Relaxed crystal structures

MgTi14O25 (P1), relaxed in r2SCAN+U:
{"group": "P1", "cell": {"a": 9.876, "b": 10.718, "c": 11.327, "alpha": 69.57, "beta": 64.19, "gamma": 62.57}, "sites": [["Mg", "1a", 0, 0, 0], ["Mg", "1a", 0.3777, 0.5003, 0.5003], ["Ti", "1a", 0.0498, 0.3632, 0.188], ["Ti", "1a", 0.1291, 0.5381, 0.3135], ["Ti", "1a", 0.1784, 0.0624, 0.6854], ["Ti", "1a", 0.1839, 0.8928, 0.5063], ["Ti", "1a", 0.1894, 0.6024, 0.0015], ["Ti", "1a", 0.1974, 0.4383, 0.8128], ["Ti", "1a", 0.2475, 0.9626, 0.1907], ["Ti", "1a", 0.3267, 0.1362, 0.3182], ["Ti", "1a", 0.3801, 0.66, 0.6871], ["Ti", "1a", 0.3945, 0.2002, 0.9998], ["Ti", "1a", 0.3958, 0.0383, 0.8123], ["Ti", "1a", 0.4494, 0.5625, 0.1876], ["Ti", "1a", 0.5272, 0.7363, 0.314], ["Ti", "1a", 0.5775, 0.2649, 0.6886], ["Ti", "1a", 0.5842, 0.105, 0.4993], ["Ti", "1a", 0.5922, 0.8031, 0.0026], ["Ti", "1a", 0.5983, 0.6366, 0.8175], ["Ti", "1a", 0.6528, 0.1612, 0.1829], ["Ti", "1a", 0.7239, 0.3399, 0.3156], ["Ti", "1a", 0.7773, 0.8643, 0.687], ["Ti", "1a", 0.7789, 0.7014, 0.501], ["Ti", "1a", 0.7948, 0.3948, 0.0041], ["Ti", "1a", 0.8036, 0.2358, 0.8126], ["Ti", "1a", 0.8497, 0.7644, 0.189], ["Ti", "1a", 0.9278, 0.9379, 0.3137], ["Ti", "1a", 0.9763, 0.4624, 0.689], ["Ti", "1a", 0.9783, 0.3024, 0.5009], ["Ti", "1a", 0.9968, 0.8392, 0.8191], ["O", "1a", 0.0024, 0.5694, 0.1818], ["O", "1a", 0.02, 0.8029, 0.9927], ["O", "1a", 0.0319, 0.272, 0.6743], ["O", "1a", 0.0856, 0.9277, 0.3686], ["O", "1a", 0.0877, 0.9724, 0.1418], ["O", "1a", 0.147, 0.6343, 0.8206], ["O", "1a", 0.1532, 0.0994, 0.5014], ["O", "1a", 0.1624, 0.3425, 0.3212], ["O", "1a", 0.1737, 0.4762, 0.6413], ["O", "1a", 0.2032, 0.0265, 0.8653], ["O", "1a", 0.2122, 0.1569, 0.1854], ["O", "1a", 0.2135, 0.4, 0.998], ["O", "1a", 0.2304, 0.8548, 0.6831], ["O", "1a", 0.2815, 0.5736, 0.136], ["O", "1a", 0.283, 0.5235, 0.3663], ["O", "1a", 0.3454, 0.2377, 0.819], ["O", "1a", 0.3657, 0.6963, 0.5008], ["O", "1a", 0.3693, 0.9279, 0.3247], ["O", "1a", 0.3871, 0.0728, 0.6351], ["O", "1a", 0.3931, 0.6251, 0.8634], ["O", "1a", 0.3994, 0.7705, 0.1815], ["O", "1a", 0.4087, 0.0026, 0.0016], ["O", "1a", 0.42, 0.4615, 0.6885], ["O", "1a", 0.4949, 0.1284, 0.3639], ["O", "1a", 0.4986, 0.1707, 0.1302], ["O", "1a", 0.5523, 0.8444, 0.8184], ["O", "1a", 0.5637, 0.3038, 0.4986], ["O", "1a", 0.5727, 0.5395, 0.3124], ["O", "1a", 0.5775, 0.6713, 0.6319], ["O", "1a", 0.5876, 0.228, 0.8647], ["O", "1a", 0.6099, 0.3571, 0.1836], ["O", "1a", 0.6194, 0.6003, 0.0025], ["O", "1a", 0.6246, 0.074, 0.6801], ["O", "1a", 0.6754, 0.7791, 0.1371], ["O", "1a", 0.6815, 0.726, 0.3708], ["O", "1a", 0.7578, 0.4312, 0.822], ["O", "1a", 0.7621, 0.9021, 0.4979], ["O", "1a", 0.7748, 0.2809, 0.6307], ["O", "1a", 0.7764, 0.1365, 0.3219], ["O", "1a", 0.799, 0.8302, 0.871], ["O", "1a", 0.8053, 0.9638, 0.1914], ["O", "1a", 0.8166, 0.1959, 0.0076], ["O", "1a", 0.8236, 0.659, 0.6825], ["O", "1a", 0.8785, 0.3304, 0.3693], ["O", "1a", 0.8841, 0.3711, 0.1382], ["O", "1a", 0.9557, 0.0365, 0.8103], ["O", "1a", 0.9593, 0.503, 0.5012], ["O", "1a", 0.9751, 0.7368, 0.3255], ["O", "1a", 0.9858, 0.8685, 0.6376], ["O", "1a", 0.9969, 0.4255, 0.8683]]}

Ti2RuO6 (P-421m), relaxed in r2SCAN+U:
{"group": "P-42_1m", "cell": {"a": 4.602, "c": 8.94}, "sites": [["Ru", "2c", 0, 0.5, 0.0802], ["Ti", "2c", 0, 0.5, 0.4129], ["Ti", "2c", 0, 0.5, 0.7446], ["O", "4e", 0.2989, 0.7989, 0.0874], ["O", "4e", 0.3051, 0.8051, 0.4176], ["O", "4e", 0.301, 0.801, 0.7473]]}

Ti2RuO6 (P42/mnm), relaxed in r2SCAN+U:
{"group": "P4_2/mnm", "cell": {"a": 4.603, "c": 8.97}, "sites": [["Ru", "2a", 0, 0, 0], ["Ti", "4e", 0, 0, 0.3299], ["O", "4f", 0.3017, 0.3017, 0], ["O", "8j", 0.3013, 0.3013, 0.3292]]}

Ti2TcO6 (P42/mnm), relaxed in r2SCAN+U:
{"group": "P4_2/mnm", "cell": {"a": 4.618, "c": 9.01}, "sites": [["Tc", "2a", 0, 0, 0], ["Ti", "4e", 0, 0, 0.3331], ["O", "4f", 0.3073, 0.3073, 0], ["O", "8j", 0.303, 0.303, 0.33]]}

Ti2TcO6 (P-421m), relaxed in r2SCAN+U:
{"group": "P-42_1m", "cell": {"a": 4.616, "c": 9.011}, "sites": [["Tc", "2c", 0, 0.5, 0.0836], ["Ti", "2c", 0, 0.5, 0.4169], ["Ti", "2c", 0, 0.5, 0.745], ["O", "4e", 0.3057, 0.8057, 0.0872], ["O", "4e", 0.3053, 0.8053, 0.4177], ["O", "4e", 0.303, 0.803, 0.7449]]}

Ti7Tc3O20 (I41md), relaxed in r2SCAN+U:
{"group": "I4_1md", "cell": {"a": 6.53, "c": 29.985}, "sites": [["Tc", "4a", 0, 0, 0], ["Ti", "4a", 0, 0, 0.1014], ["Ti", "4a", 0, 0, 0.2], ["Tc", "4a", 0, 0, 0.3003], ["Ti", "4a", 0, 0, 0.4015], ["Ti", "4a", 0, 0, 0.5001], ["Tc", "4a", 0, 0, 0.6004], ["Ti", "4a", 0, 0, 0.7005], ["Ti", "4a", 0, 0, 0.8006], ["Ti", "4a", 0, 0, 0.8998], ["O", "8b", 0, 0.3075, 0], ["O", "8b", 0, 0.3059, 0.0998], ["O", "8b", 0, 0.3023, 0.1988], ["O", "8b", 0, 0.305, 0.301], ["O", "8b", 0, 0.3055, 0.3997], ["O", "8b", 0, 0.3032, 0.4988], ["O", "8b", 0, 0.3044, 0.6012], ["O", "8b", 0, 0.3059, 0.6999], ["O", "8b", 0, 0.3035, 0.7989], ["O", "8b", 0, 0.3027, 0.9015]]}

MnTi2O6 (I41md), relaxed in r2SCAN+U:
{"group": "I4_1md", "cell": {"a": 6.414, "c": 17.626}, "sites": [["Mn", "4a", 0, 0, 0], ["Mn", "4a", 0, 0, 0.1646], ["Ti", "4a", 0, 0, 0.3296], ["Ti", "4a", 0, 0, 0.4969], ["Ti", "4a", 0, 0, 0.6654], ["Ti", "4a", 0, 0, 0.8339], ["O", "8b", 0, 0.2995, -0.0013], ["O", "8b", 0, 0.3023, 0.1668], ["O", "8b", 0, 0.3104, 0.3316], ["O", "8b", 0, 0.3072, 0.4951], ["O", "8b", 0, 0.3044, 0.6629], ["O", "8b", 0, 0.3052, 0.8305]]}

Ti6VTc3O20 (I41md), relaxed in r2SCAN+U:
{"group": "I4_1md", "cell": {"a": 6.508, "c": 30.013}, "sites": [["Tc", "4a", 0, 0, 0.9985], ["Ti", "4a", 0, 0, 0.0999], ["Ti", "4a", 0, 0, 0.1983], ["Tc", "4a", 0, 0, 0.2988], ["Ti", "4a", 0, 0, 0.4001], ["Ti", "4a", 0, 0, 0.4989], ["Tc", "4a", 0, 0, 0.5995], ["Ti", "4a", 0, 0, 0.7004], ["Ti", "4a", 0, 0, 0.801], ["V", "4a", 0, 0, 0.8987], ["O", "8b", 0, 0.3081, -0.0016], ["O", "8b", 0, 0.3047, 0.0983], ["O", "8b", 0, 0.3051, 0.1975], ["O", "8b", 0, 0.3048, 0.2996], ["O", "8b", 0, 0.3052, 0.3985], ["O", "8b", 0, 0.3031, 0.4973], ["O", "8b", 0, 0.3044, 0.5999], ["O", "8b", 0, 0.3049, 0.6984], ["O", "8b", 0, 0.3042, 0.7977], ["O", "8b", 0, 0.2962, 0.8994]]}
